Relaxed point defects in Ga5SbAs4 (Cmc21)

Each is one defect in a periodic cell, named by the atoms that it adds and removes. Nearby atoms may have rearranged, and its site needn't be the most stable one. Unless it was free, the lattice is the bulk crystal's, which may come from another functional.

As in place of one Ga atom (As65Ga79Sb16, charge +2), relaxed in r2SCAN:
160
Lattice="8.1188 0 -13.3813 8.1188 0 13.3813 -2.0297 -17.5953 6.6906" pbc="T T T"
As 8.113 -4.57 -10.772
Ga 8.111 -2.265 -9.925
Sb 8.12 -9.448 -7.474
As 6.092 -13.023 -7.43
As 6.086 -5.7 -7.43
As 8.112 -2.277 -7.433
Ga 6.089 -8.037 -6.737
Ga 6.093 -15.328 -6.588
Ga 8.117 -11.916 -6.558
Ga 8.108 -4.575 -6.568
Ga 10.143 -1.155 -6.581
Ga 6.083 -1.148 -6.585
As 6.091 -15.312 -4.096
As 4.06 -11.895 -4.089
As 8.118 -11.893 -4.09
Sb 6.089 -8.152 -4.134
Sb 10.163 -8.149 -4.143
As 4.057 -4.576 -4.077
As 8.115 -4.578 -4.076
As 6.085 -1.145 -4.092
As 10.142 -1.15 -4.088
Ga 4.056 -9.555 -3.412
Ga 8.121 -9.553 -3.413
Ga 4.06 -16.434 -3.241
Ga 8.121 -16.436 -3.241
Ga 6.09 -13.017 -3.242
Ga 6.085 -5.694 -3.236
Ga 10.156 -5.678 -3.23
Ga 4.058 -2.268 -3.24
Ga 8.109 -2.269 -3.24
Ga 12.176 -2.269 -3.242
As 4.06 -16.44 -0.75
As 8.119 -16.447 -0.75
As 2.023 -13 -0.756
As 6.089 -13.019 -0.757
As 10.156 -13.001 -0.757
Sb 12.167 -9.459 -0.801
Sb 3.949 -9.443 -0.792
Sb 8.226 -9.446 -0.793
As 1.997 -5.668 -0.767
As 10.177 -5.669 -0.766
As 6.086 -5.691 -0.732
As 4.071 -2.291 -0.745
As 8.101 -2.293 -0.745
As 12.18 -2.273 -0.749
As 6.087 -8.08 -0.039
Ga 1.97 -7.955 0.013
Ga 10.204 -7.957 0.014
Ga 2.034 -15.317 0.103
Ga 6.091 -15.33 0.106
Ga 10.142 -15.316 0.105
Ga 12.186 -11.919 0.141
Ga 4.001 -4.577 0.147
Ga 8.172 -4.579 0.147
Ga 12.201 -4.558 0.128
Ga 2.023 -1.158 0.109
Ga 10.147 -1.158 0.111
Ga 6.086 -1.145 0.116
Ga 14.204 -1.141 0.11
Ga 4.07 -11.963 0.156
Ga 8.109 -11.965 0.155
As 2.03 -15.317 2.593
As 6.089 -15.315 2.595
As 10.149 -15.318 2.595
As -0.004 -11.898 2.594
As 4.054 -11.921 2.601
As 8.124 -11.92 2.6
As 12.182 -11.896 2.596
Sb 6.088 -8.18 2.6
Sb 2 -8.135 2.581
Sb 10.174 -8.135 2.581
Sb 14.208 -8.143 2.558
As 4.039 -4.571 2.613
As 8.138 -4.568 2.612
As 12.182 -4.572 2.611
As 2.024 -1.145 2.601
As 6.085 -1.141 2.602
As 10.147 -1.142 2.602
As 14.203 -1.141 2.602
Ga -0.023 -9.575 3.321
Ga 3.999 -9.595 3.281
Ga 8.173 -9.594 3.281
Ga 12.197 -9.571 3.321
Ga 0 -16.441 3.449
Ga 12.181 -16.439 3.449
Ga 4.059 -16.44 3.451
Ga 8.118 -16.442 3.451
Ga 2.012 -13.028 3.463
Ga 6.089 -13.027 3.468
Ga 10.165 -13.028 3.463
Ga 2.013 -5.666 3.505
Ga 10.161 -5.666 3.504
Ga 14.208 -5.678 3.489
Ga 6.09 -5.624 3.462
Ga 4.055 -2.255 3.456
Ga 8.115 -2.252 3.457
Ga 12.175 -2.265 3.456
As 0.008 -16.451 5.941
As 8.114 -16.451 5.942
As 4.06 -16.446 5.943
As 12.178 -16.441 5.94
As 2.026 -13.017 5.944
As 6.089 -13.021 5.943
As 10.148 -13.02 5.944
Sb 12.177 -9.452 5.908
Sb 4.065 -9.438 5.875
Sb 8.111 -9.436 5.875
As 6.088 -5.705 5.921
As 4.057 -2.277 5.943
As 8.113 -2.272 5.943
As 12.175 -2.278 5.947
As 2.021 -5.693 5.956
As 10.151 -5.693 5.955
Ga 2.03 -8.032 6.644
Ga 10.15 -8.033 6.643
Ga 6.088 -8.031 6.653
Ga 2.032 -15.32 6.795
Ga 6.09 -15.323 6.796
Ga 10.148 -15.324 6.796
Ga 4.06 -11.917 6.805
Ga 8.117 -11.914 6.805
Ga 12.179 -11.922 6.824
Ga 4.058 -4.578 6.797
Ga 8.116 -4.575 6.797
Ga 12.182 -4.575 6.812
Ga 6.082 -1.145 6.799
Ga 10.146 -1.15 6.8
Sb 6.088 -8.146 9.243
Sb 10.135 -8.147 9.237
As 2.03 -15.309 9.287
As 6.088 -15.308 9.286
As 10.149 -15.309 9.287
As 4.061 -11.893 9.268
As 8.117 -11.89 9.267
As 4.063 -4.571 9.283
As 8.11 -4.573 9.284
As 6.086 -1.144 9.289
As 10.147 -1.149 9.292
Ga 4.063 -9.569 9.989
Ga 8.114 -9.565 9.989
Ga 4.06 -16.432 10.143
Ga 8.117 -16.432 10.142
Ga 2.036 -13.009 10.136
Ga 6.09 -13.007 10.138
Ga 10.14 -13.01 10.137
Ga 8.113 -2.27 10.139
Ga 6.086 -5.675 10.164
Ga 10.137 -5.677 10.15
As 4.057 -16.435 12.634
As 8.119 -16.44 12.633
As 6.09 -13.012 12.626
Sb 8.124 -9.456 12.579
As 6.086 -5.696 12.624
As 8.109 -2.273 12.632
Ga 6.085 -8.019 13.356
Ga 6.09 -15.315 13.486
Ga 8.112 -11.917 13.52
Ga 8.091 -4.558 13.507
As 6.091 -15.31 15.978
Ga 6.089 -13.016 16.846

Ga in place of one As atom (As63Ga81Sb16, charge -2), relaxed in r2SCAN:
160
Lattice="8.1188 0 -13.3813 8.1188 0 13.3813 -2.0297 -17.5953 6.6906" pbc="T T T"
As 8.107 -4.552 -10.78
Ga 8.108 -2.26 -9.932
Sb 8.133 -9.452 -7.499
As 6.093 -13.01 -7.444
As 6.09 -5.707 -7.445
As 8.112 -2.284 -7.436
Ga 6.103 -8.051 -6.741
Ga 6.095 -15.317 -6.601
Ga 8.12 -4.589 -6.576
Ga 10.147 -1.156 -6.588
Ga 6.085 -1.142 -6.585
Sb 6.097 -8.148 -4.157
As 6.093 -15.315 -4.11
As 4.063 -11.892 -4.1
As 8.123 -11.879 -4.102
Sb 10.145 -8.153 -4.127
As 4.061 -4.581 -4.09
As 8.12 -4.582 -4.087
As 10.158 -1.167 -4.094
As 6.087 -1.142 -4.09
Ga 8.115 -9.554 -3.359
Ga 4.066 -9.547 -3.389
Ga 4.056 -16.427 -3.239
Ga 8.12 -16.437 -3.235
Ga 6.107 -13.013 -3.241
Ga 6.09 -5.691 -3.214
Ga 10.15 -5.689 -3.209
Ga 4.058 -2.276 -3.245
Ga 8.115 -2.276 -3.247
Ga 12.179 -2.291 -3.244
As 2.039 -13.017 -0.783
As 6.088 -13.02 -0.786
Sb 4.06 -9.493 -0.816
Sb 8.102 -9.449 -0.773
Sb 12.178 -9.446 -0.791
As 2.031 -5.712 -0.754
As 6.086 -5.713 -0.754
As 8.116 -16.45 -0.743
As 4.058 -16.436 -0.744
As 10.147 -13.01 -0.743
As 10.145 -5.71 -0.748
As 4.059 -2.288 -0.749
As 8.114 -2.289 -0.75
As 12.174 -2.293 -0.747
Ga 2.067 -8.053 -0.023
Ga 6.055 -8.054 -0.021
Ga 10.141 -8.05 -0.028
Ga 2.024 -15.299 0.118
Ga 6.093 -15.3 0.117
Ga 10.146 -15.312 0.106
Ga 8.101 -11.929 0.145
Ga 12.18 -11.916 0.134
Ga 4.059 -4.593 0.116
Ga 8.112 -4.593 0.113
Ga 12.177 -4.597 0.116
Ga 2.028 -1.155 0.102
Ga 10.144 -1.153 0.102
Ga 14.205 -1.157 0.099
Ga 6.087 -1.145 0.101
Ga 4.066 -11.96 0.213
As 2.008 -15.307 2.609
As 6.117 -15.309 2.608
As 10.15 -15.306 2.602
As 0.009 -11.917 2.606
Ga 4.062 -11.89 2.588
As 8.114 -11.919 2.604
As 12.181 -11.891 2.594
Sb 10.133 -8.156 2.56
Sb 14.226 -8.156 2.56
Sb 2.062 -8.117 2.566
Sb 6.059 -8.124 2.567
As 4.061 -4.577 2.607
As 8.129 -4.557 2.599
As 12.181 -4.58 2.603
As 2.027 -1.144 2.599
As 6.089 -1.138 2.6
As 10.152 -1.14 2.598
As 14.2 -1.134 2.595
Ga 0.038 -9.571 3.284
Ga 4.056 -9.621 3.27
Ga 8.085 -9.575 3.283
Ga 12.179 -9.553 3.301
Ga 8.113 -16.453 3.436
Ga 0.009 -16.449 3.438
Ga 4.062 -16.415 3.429
Ga 12.181 -16.438 3.439
Ga 2.115 -12.962 3.445
Ga 6.006 -12.965 3.444
Ga 10.146 -12.984 3.442
Ga 4.059 -2.276 3.443
Ga 8.121 -2.265 3.447
Ga 12.177 -2.276 3.449
Ga 2.009 -5.674 3.47
Ga 6.109 -5.68 3.469
Ga 10.147 -5.686 3.472
Ga 14.213 -5.687 3.474
As 0.005 -16.453 5.939
As 8.116 -16.45 5.937
As 12.181 -16.45 5.934
As 4.059 -16.441 5.941
As 10.15 -13.011 5.935
Sb 8.11 -9.453 5.881
Sb 4.058 -9.427 5.878
Sb 12.18 -9.448 5.891
As 2.026 -5.705 5.939
As 6.091 -5.711 5.938
As 10.148 -5.707 5.935
As 4.057 -2.29 5.94
As 8.118 -2.29 5.943
As 12.178 -2.288 5.944
As 2.016 -13.032 5.952
As 6.107 -13.03 5.953
Ga 10.139 -8.05 6.64
Ga 6.081 -8.051 6.667
Ga 2.041 -8.045 6.668
Ga 2.028 -15.309 6.807
Ga 6.091 -15.309 6.806
Ga 10.149 -15.317 6.78
Ga 0.017 -11.92 6.825
Ga 4.061 -11.911 6.798
Ga 8.109 -11.92 6.825
Ga 12.18 -11.918 6.824
Ga 4.06 -4.596 6.8
Ga 8.115 -4.595 6.804
Ga 12.179 -4.592 6.804
Ga 6.086 -1.159 6.793
Ga 10.145 -1.156 6.796
Sb 10.154 -8.149 9.225
As 2.03 -15.308 9.301
As 6.091 -15.309 9.301
As 10.147 -15.308 9.271
As 4.061 -11.889 9.272
As 8.12 -11.88 9.279
Sb 6.101 -8.161 9.253
As 4.066 -4.592 9.292
As 8.116 -4.589 9.294
As 6.086 -1.154 9.288
As 10.137 -1.163 9.289
Ga 4.061 -9.561 10.001
Ga 8.134 -9.555 10.023
Ga 8.122 -16.434 10.145
Ga 10.136 -13.008 10.143
Ga 8.114 -2.287 10.138
Ga 4.059 -16.432 10.151
Ga 2.034 -12.996 10.152
Ga 6.089 -12.996 10.152
Ga 6.092 -5.7 10.173
Ga 10.152 -5.691 10.167
As 8.122 -16.45 12.638
As 4.059 -16.449 12.643
As 6.096 -13.01 12.639
Sb 8.137 -9.449 12.609
As 6.09 -5.711 12.634
As 8.117 -2.292 12.633
Ga 6.097 -8.05 13.353
Ga 6.093 -15.313 13.487
Ga 8.143 -11.929 13.529
Ga 8.122 -4.595 13.496
As 6.093 -15.304 15.983
Ga 6.096 -12.982 16.825

Ga in place of one Sb atom (As64Ga81Sb15, charge -2), relaxed in r2SCAN:
160
Lattice="8.1188 0 -13.3813 8.1188 0 13.3813 -2.0297 -17.5953 6.6906" pbc="T T T"
Ga 8.117 -2.282 -9.929
Sb 8.061 -9.423 -7.472
As 6.089 -5.719 -7.455
As 6.091 -13.01 -7.427
As 8.116 -2.29 -7.435
Ga 6.089 -15.311 -6.586
Ga 8.094 -4.597 -6.556
Ga 6.086 -1.155 -6.586
Ga 10.141 -1.155 -6.584
Ga 8.119 -11.884 -6.543
Ga 6.09 -7.999 -6.505
As 6.091 -15.307 -4.091
As 4.059 -11.862 -4.083
As 8.125 -11.865 -4.083
Sb 10.091 -8.179 -4.11
Ga 6.09 -8.128 -4.137
As 4.099 -4.59 -4.075
As 8.081 -4.591 -4.075
As 12.172 -4.584 -4.083
As 6.087 -1.146 -4.088
As 10.143 -1.144 -4.089
Ga 4.266 -9.477 -3.456
Ga 7.912 -9.48 -3.459
Ga 6.09 -5.898 -3.259
Ga 4.06 -16.436 -3.244
Ga 8.121 -16.435 -3.243
Ga 6.091 -12.989 -3.248
Ga 10.122 -5.696 -3.238
Ga 4.057 -2.299 -3.247
Ga 8.115 -2.3 -3.248
Ga 12.172 -2.281 -3.245
Sb 4.064 -9.443 -0.839
Sb 8.111 -9.442 -0.842
Sb 12.172 -9.44 -0.798
As 2.04 -5.71 -0.761
As 6.088 -5.708 -0.764
As 10.136 -5.709 -0.762
As 4.059 -16.444 -0.747
As 8.121 -16.445 -0.745
As 2.036 -13.01 -0.746
As 6.092 -13.009 -0.746
As 10.146 -13.009 -0.746
As 4.055 -2.292 -0.744
As 8.116 -2.292 -0.745
As 12.174 -2.291 -0.748
Ga 2.052 -8.049 -0.035
Ga 6.089 -8.044 -0.031
Ga 10.124 -8.049 -0.037
Ga 2.03 -15.308 0.103
Ga 6.09 -15.307 0.102
Ga 10.149 -15.307 0.104
Ga 4.063 -11.881 0.127
Ga 8.119 -11.878 0.127
Ga 12.178 -11.905 0.127
Ga 4.079 -4.605 0.119
Ga 8.098 -4.605 0.117
Ga 12.165 -4.602 0.11
Ga 2.029 -1.157 0.104
Ga 6.085 -1.158 0.103
Ga 10.142 -1.159 0.104
Ga 14.204 -1.16 0.104
As 2.032 -15.303 2.6
As 6.091 -15.3 2.599
As 10.15 -15.301 2.601
As 0.001 -11.883 2.59
As 4.061 -11.882 2.595
As 8.121 -11.882 2.596
As 12.181 -11.88 2.59
Sb 6.097 -8.152 2.56
Sb 2.032 -8.148 2.553
Sb 10.158 -8.148 2.55
Sb 14.216 -8.144 2.554
As 0.006 -4.581 2.596
As 4.058 -4.584 2.612
As 8.123 -4.587 2.61
As 12.175 -4.581 2.596
As 6.089 -1.153 2.603
As 2.028 -1.146 2.602
As 10.144 -1.149 2.602
As 14.206 -1.148 2.601
Ga 0.007 -9.551 3.335
Ga 4.063 -9.547 3.326
Ga 8.128 -9.547 3.328
Ga 12.183 -9.548 3.335
Ga 0 -16.437 3.449
Ga 4.062 -16.439 3.448
Ga 8.12 -16.438 3.448
Ga 12.18 -16.436 3.449
Ga 2.031 -12.996 3.462
Ga 6.09 -12.994 3.462
Ga 10.152 -12.994 3.463
Ga 2.029 -5.688 3.495
Ga 6.091 -5.69 3.489
Ga 10.152 -5.689 3.494
Ga 14.21 -5.674 3.485
Ga 4.056 -2.284 3.454
Ga 8.117 -2.288 3.455
Ga 12.175 -2.282 3.452
As 0.001 -16.446 5.945
As 4.06 -16.446 5.944
As 8.119 -16.447 5.944
As 12.177 -16.449 5.945
As 2.025 -13.01 5.948
As 10.157 -13.009 5.949
Sb 4.044 -9.439 5.911
Sb 8.138 -9.436 5.913
Sb 12.237 -9.423 5.909
As 4.054 -2.291 5.949
As 8.117 -2.291 5.95
As 12.174 -2.29 5.946
As 6.09 -13.011 5.95
As 2.014 -5.714 5.953
As 6.088 -5.707 5.951
As 10.164 -5.712 5.953
Ga 1.999 -8.056 6.687
Ga 10.185 -8.054 6.686
Ga 6.09 -8.049 6.664
Ga 2.03 -15.31 6.795
Ga 6.09 -15.313 6.795
Ga 10.148 -15.311 6.795
Ga 4.056 -11.907 6.827
Ga 8.124 -11.906 6.826
Ga 12.183 -11.884 6.838
Ga 4.047 -4.602 6.811
Ga 8.129 -4.602 6.812
Ga 12.202 -4.597 6.825
Ga 6.085 -1.158 6.796
Ga 10.148 -1.155 6.797
As 2.036 -15.307 9.29
As 6.091 -15.303 9.291
As 10.147 -15.306 9.29
As 4.055 -11.882 9.291
As 8.127 -11.881 9.29
Sb 6.092 -8.153 9.251
Sb 10.208 -8.177 9.271
As 8.127 -4.584 9.299
As 6.087 -1.146 9.292
As 10.15 -1.143 9.292
Ga 4.036 -9.533 9.99
Ga 8.145 -9.533 9.992
Ga 4.061 -16.443 10.138
Ga 8.121 -16.44 10.139
Ga 2.013 -12.995 10.144
Ga 6.091 -12.991 10.143
Ga 10.168 -12.993 10.143
Ga 10.177 -5.695 10.144
Ga 8.12 -2.28 10.136
Ga 6.09 -5.684 10.165
As 4.06 -16.447 12.635
As 8.118 -16.445 12.635
As 6.091 -13.013 12.631
Sb 8.122 -9.44 12.584
As 6.089 -5.706 12.629
As 8.117 -2.291 12.633
Ga 6.088 -8.045 13.352
Ga 6.09 -15.312 13.486
Ga 8.122 -11.905 13.509
Ga 8.131 -4.601 13.491
As 6.091 -15.298 15.982
Ga 6.089 -12.993 16.849
